Relaxed surfaces of Ba3Ca4Au4 (Immm)

Miller indices refer to the conventional cell with roughly a = 4.5 Å, b = 9.5 Å, c = 17.5 Å. A slab's termination, or an adsorbate's site, needn't be the most stable one. Unless it was free, the lattice is the bulk crystal's, which may come from another functional.

A (132) slab (20 Au, 15 Ba and 20 Ca atoms), relaxed in r2SCAN+rVV10:
55
Lattice="10.1679 0 0 -3.0657 14.3805 0 0 0 27.9291" pbc="T T F"
Ca 8.069 5.651 8.347
Ca 0.401 10.827 8.267
Au -1.728 8.611 8.469
Ba 6.144 11.571 8.478
Au 3.322 9.707 8.744
Ba 1.502 7.017 9.22
Ca 3.35 3.438 9.575
Ca 5.711 8 9.724
Ba 7.479 2.122 9.754
Au 0.151 4.03 9.853
Au 5.724 4.998 10.314
Ca 1.47 13.924 10.406
Ba 0.662 0.672 10.586
Au -1.005 12.088 10.577
Au 4.541 13.281 10.812
Ca -1.216 9.235 11.169
Ba 2.841 10.281 11.783
Ba 8.261 5.649 12.281
Ca 6.662 11.686 12.348
Ca 4.166 6.5 12.505
Au 1.058 7.492 12.463
Au 3.129 1.165 12.659
Ca 5.364 3.127 12.73
Au 6.293 8.648 12.809
Au 8.461 2.27 12.909
Ba 1.324 4.114 12.985
Ca -0.165 12.654 13.424
Ba 3.698 13.863 13.965
Ca 0.459 0.692 14.505
Ba -1.03 9.232 14.944
Au 2.001 11.076 15.02
Au 4.169 4.697 15.12
Ca 5.099 10.219 15.199
Au 7.333 12.181 15.271
Ca 6.297 6.846 15.424
Au -0.764 5.854 15.466
Ca 3.8 1.66 15.581
Ba 2.201 7.696 15.648
Ba 7.622 3.065 16.147
Ca 1.51 4.111 16.76
Au 5.921 0.065 17.117
Ba -0.367 12.673 17.343
Au 1.299 1.257 17.352
Ca 5.927 13.802 17.523
Au 4.738 8.348 17.615
Au 0.144 9.316 18.076
Ca 4.751 5.346 18.205
Ba 2.983 11.224 18.175
Ca 7.112 9.907 18.354
Ba -1.208 6.328 18.709
Au 7.141 3.639 19.185
Ba 4.318 1.775 19.451
Au 2.022 4.735 19.46
Ca 2.393 7.695 19.582
Ca -0.107 2.519 19.662

A (001) slab (16 Au, 12 Ba and 16 Ca atoms), relaxed in r2SCAN+rVV10:
44
Lattice="4.3361 0 0 0 18.7641 0 0 0 33.3134" pbc="T T F"
Ba 0 0 7.928
Au 2.168 2.411 8.24
Au 2.168 16.353 8.24
Ba 0 4.537 9.444
Ba 0 14.227 9.444
Ca 2.168 7.648 10.938
Ca 2.168 11.116 10.938
Ca 2.168 1.739 11.066
Ca 2.168 17.025 11.066
Au 2.168 4.731 12.16
Au 0 9.382 12.233
Au 2.168 14.033 12.16
Au 0 0 12.282
Ca 0 6.454 13.527
Ca 0 12.31 13.527
Ca 0 2.987 13.589
Ca 0 15.777 13.589
Ba 2.168 0 14.873
Ba 2.168 9.382 14.86
Au 0 2.127 16.657
Ba 2.168 4.736 16.657
Au 0 7.305 16.657
Au 0 11.459 16.657
Ba 2.168 14.029 16.657
Au 0 16.637 16.657
Ba 2.168 0 18.441
Ba 2.168 9.382 18.453
Ca 0 2.987 19.724
Ca 0 15.777 19.724
Ca 0 6.454 19.787
Ca 0 12.31 19.787
Au 0 0 21.031
Au 0 9.382 21.081
Au 2.168 4.731 21.153
Au 2.168 14.033 21.153
Ca 2.168 1.739 22.248
Ca 2.168 17.025 22.248
Ca 2.168 7.648 22.376
Ca 2.168 11.116 22.376
Ba 0 4.537 23.869
Ba 0 14.227 23.869
Au 2.168 2.411 25.073
Au 2.168 16.353 25.073
Ba 0 0 25.386

A (017) slab (20 Au, 15 Ba and 20 Ca atoms), relaxed in r2SCAN+rVV10 with the first 22 atoms held:
55
Lattice="4.3361 0 0 2.1681 33.9847 0 0 0 28.4889" pbc="T T F"
Ca 2.168 28.118 11.979
Ca 4.336 19.485 12.426
Au 4.336 8.806 12.735
Au 4.336 26.092 12.715
Ba 2.168 16.338 12.879
Ca 4.336 22.901 13.337
Ba 2.168 11.342 13.411
Ca 2.168 33.767 13.485
Ba 2.168 6.345 13.943
Au 4.336 13.877 14.087
Au 2.168 30.576 14.107
Ca 4.336 3.198 14.396
Ca 4.336 28.55 14.843
Au 2.168 1.173 15.133
Au 4.336 17.872 15.152
Ba 2.168 25.404 15.296
Ba 2.168 20.407 15.828
Ca 4.336 31.966 15.754
Ca 4.336 8.848 15.903
Ba 2.168 15.41 16.361
Au 4.336 5.656 16.524
Au 4.336 22.942 16.504
Au 2.168 24.654 8.3
Ba 4.336 27.112 8.63
Ca 2.168 15.147 8.658
Ba 4.336 22.261 9.022
Au 2.168 29.458 9.431
Ca 2.168 18.735 9.548
Ca 4.336 10.425 9.878
Au 2.168 12.389 10.061
Au 4.336 16.774 10.276
Ba 2.168 6.965 10.389
Au 2.168 33.904 10.611
Ba 2.168 2.431 10.968
Ba 4.336 31.404 11.066
Ca 4.336 13.876 11.16
Ca 2.168 24.679 11.186
Au 2.168 21.467 11.561
Au 4.336 4.847 11.844
Ca 4.336 12.309 17.032
Ca 2.168 3.637 17.224
Au 4.336 26.943 17.404
Au 2.168 10.18 17.653
Ba 4.336 0.28 17.866
Ca 4.336 17.933 18.074
Ca 2.168 7.007 18.169
Ba 2.168 29.369 18.261
Au 4.336 31.9 18.62
Ba 2.168 24.882 18.894
Au 4.336 15.101 19.042
Au 2.168 19.466 19.136
Ca 4.336 21.408 19.362
Ba 4.336 9.816 20.05
Ca 2.168 13.291 19.966
Ca 2.168 16.837 20.639

A (017) slab (32 Au, 24 Ba and 32 Ca atoms), relaxed in r2SCAN+rVV10 with the first 22 atoms held:
88
Lattice="4.3361 0 0 2.1681 33.9847 0 0 0 35.7412" pbc="T T F"
Ba 2.168 20.407 15.828
Ca 4.336 31.966 15.754
Ca 4.336 8.848 15.903
Ba 2.168 15.41 16.361
Au 4.336 5.656 16.524
Au 4.336 22.942 16.504
Ca 4.336 12.264 16.814
Ca 2.168 3.63 17.26
Au 2.168 10.238 17.55
Au 4.336 26.937 17.57
Ba 4.336 0.484 17.713
Ca 2.168 7.047 18.171
Ba 2.168 29.472 18.246
Ca 4.336 17.913 18.32
Ba 2.168 24.475 18.778
Au 4.336 14.722 18.941
Au 4.336 32.007 18.922
Ca 4.336 21.329 19.231
Ca 2.168 12.696 19.678
Au 2.168 2.018 19.987
Au 2.168 19.303 19.968
Ba 4.336 9.55 20.131
Au 2.168 24.791 8.305
Ba 4.336 27.217 8.663
Ca 2.168 15.139 8.763
Ba 4.336 22.378 8.936
Ca 2.168 18.744 9.371
Au 2.168 29.528 9.483
Ca 4.336 10.507 9.817
Au 2.168 12.454 10.174
Ba 2.168 6.96 10.307
Au 4.336 16.845 10.302
Au 2.168 33.976 10.65
Ba 2.168 2.478 10.989
Ba 4.336 31.494 11.049
Ca 2.168 24.772 11.2
Ca 4.336 13.949 11.333
Au 2.168 21.57 11.435
Au 4.336 4.89 11.869
Ca 2.168 28.236 12.074
Ca 4.336 19.569 12.185
Au 4.336 8.664 12.493
Au 4.336 26.186 12.764
Ba 2.168 16.543 12.954
Ba 2.168 11.221 13.325
Ca 4.336 22.869 13.291
Ca 2.168 33.775 13.537
Ba 2.168 6.42 13.938
Au 2.168 30.659 14.04
Au 4.336 13.919 14.269
Ca 4.336 3.225 14.409
Ca 4.336 28.626 14.855
Au 4.336 17.954 15.143
Au 2.168 1.206 15.15
Ba 2.168 25.435 15.292
Ca 2.168 16.123 20.587
Ba 4.336 4.554 20.72
Ca 4.336 26.987 20.808
Ba 2.168 33.514 21.195
Au 4.336 23.711 21.297
Au 2.168 7.022 21.389
Ca 4.336 30.322 21.722
Ca 2.168 21.683 22.081
Au 2.168 11.057 22.216
Ba 4.336 18.52 22.571
Au 2.168 28.282 22.623
Ca 2.168 25.061 22.911
Ba 4.336 13.793 23.137
Ca 2.168 2.042 23.245
Ba 4.336 8.481 23.568
Au 4.336 32.828 23.719
Au 2.168 16.331 24.012
Ca 2.168 5.442 24.362
Ca 2.168 30.795 24.531
Au 2.168 20.066 24.642
Au 4.336 3.318 25.025
Ca 2.168 11.108 25.143
Ba 4.336 27.347 25.179
Ca 4.336 0.175 25.445
Ba 4.336 22.468 25.529
Au 2.168 24.961 25.803
Au 2.168 8.282 26.239
Ba 4.336 18.05 26.226
Au 4.336 12.633 26.264
Ca 2.168 14.538 26.685
Ca 4.336 6.493 27.251
Ba 2.168 2.969 27.431
Ca 4.336 10.054 27.767

A (110) slab (12 Au, 9 Ba and 12 Ca atoms), relaxed in r2SCAN+rVV10:
33
Lattice="10.1679 0 0 -4.9148 8.9011 0 0 0 27.6082" pbc="T T F"
Ba 2.204 3.735 8.087
Ca 6.471 5.01 8.561
Ca 1.255 8.082 8.559
Au 3.647 6.181 9.251
Au 6.457 2.049 9.918
Au -1.326 6.643 9.918
Ba 5.203 8.824 9.866
Ca 3.889 0.635 10.917
Au 1.594 2.703 10.927
Ca -1.323 3.712 10.917
Ba 4.672 4.253 11.828
Ba 1.464 6.146 11.828
Ca 7.177 0.942 12.548
Ca -2.645 6.739 12.547
Au 4.491 7.611 12.9
Ba 0.925 1.567 13.804
Au 7.485 3.696 13.804
Au -0.383 8.339 13.804
Au 2.612 4.423 14.708
Ca 4.84 2.191 15.061
Ca -0.42 5.296 15.061
Ba 5.638 5.888 15.78
Ba 2.43 7.782 15.78
Au 0.255 0.431 16.682
Ca 8.128 2.498 16.691
Ca -1.742 8.322 16.691
Au 5.56 1.084 17.691
Ba 1.9 3.211 17.742
Au -1.74 5.392 17.69
Au 3.455 5.853 18.357
Ca 5.847 3.952 19.049
Ca 0.632 7.024 19.048
Ba 4.898 8.299 19.521
